Relaxed surfaces of GeS2Y3 (P3112)

Miller indices refer to the conventional cell with roughly a = 6.9 Å, c = 9.8 Å. A slab's termination, or an adsorbate's site, needn't be the most stable one. Unless it was free, the lattice is the bulk crystal's, which may come from another functional.

A (11-22) slab (12 Ge, 24 S and 36 Y atoms), relaxed in r2SCAN:
72
Lattice="12.0152 0 0 0 12.0217 0 0 0 23.8238" pbc="T T F"
Ge 5.334 1.337 7.465
Ge 5.353 5.359 7.499
Ge 1.329 9.37 7.457
S 9.399 1.337 7.615
S 1.303 5.313 7.638
S 9.359 5.343 7.63
S 9.332 9.348 7.617
S 1.282 1.344 7.654
S 5.369 9.329 7.653
Y 3.344 3.338 7.785
Y 7.333 3.328 7.81
Y 11.349 3.34 7.836
Y 7.32 7.331 7.835
Y 3.339 7.352 7.771
Y 11.361 7.36 7.804
Y 3.35 11.357 7.769
Y 7.325 11.364 7.764
Y 11.365 11.324 7.859
Y 1.332 1.334 10.511
Y 5.346 1.328 10.455
Y 9.35 1.327 10.527
S 3.341 3.335 10.487
S 7.341 3.34 10.53
Ge 11.339 3.327 10.528
Y 1.324 5.34 10.526
Y 5.337 5.337 10.45
Y 9.348 5.341 10.536
S 3.34 7.344 10.479
S 7.337 7.331 10.504
Ge 11.342 7.354 10.549
Y 1.334 9.34 10.463
Y 5.348 9.349 10.488
Y 9.342 9.345 10.523
S 11.359 11.345 10.548
S 3.329 11.351 10.482
Ge 7.357 11.355 10.498
Ge 1.349 1.326 13.326
S 5.351 1.335 13.276
S 9.336 1.329 13.342
Y 3.334 3.336 13.3
Y 11.356 3.332 13.336
S 1.329 5.349 13.32
Ge 5.334 5.326 13.275
S 9.347 5.336 13.345
Y 3.341 7.339 13.288
Y 7.332 7.34 13.298
S 1.333 9.34 13.294
S 9.349 9.346 13.336
Ge 5.331 9.353 13.296
Y 7.339 11.346 13.313
Y 3.342 11.353 13.297
Y 7.342 3.34 13.361
Y 11.344 7.343 13.374
Y 11.354 11.352 13.369
Y 5.357 1.356 15.965
Y 1.312 5.349 15.989
Y 5.353 5.32 16.02
Y 5.341 9.34 15.988
Y 9.351 9.342 16.039
Y 1.325 9.352 16.014
Y 1.318 1.316 16.06
Y 9.358 1.324 16.055
Y 9.347 5.328 16.053
S 3.325 3.332 16.207
S 11.376 3.351 16.171
S 3.351 7.337 16.194
S 7.31 7.367 16.186
S 3.391 11.343 16.209
S 7.29 11.336 16.17
Ge 11.361 7.321 16.325
Ge 7.336 3.311 16.367
Ge 11.342 11.344 16.359
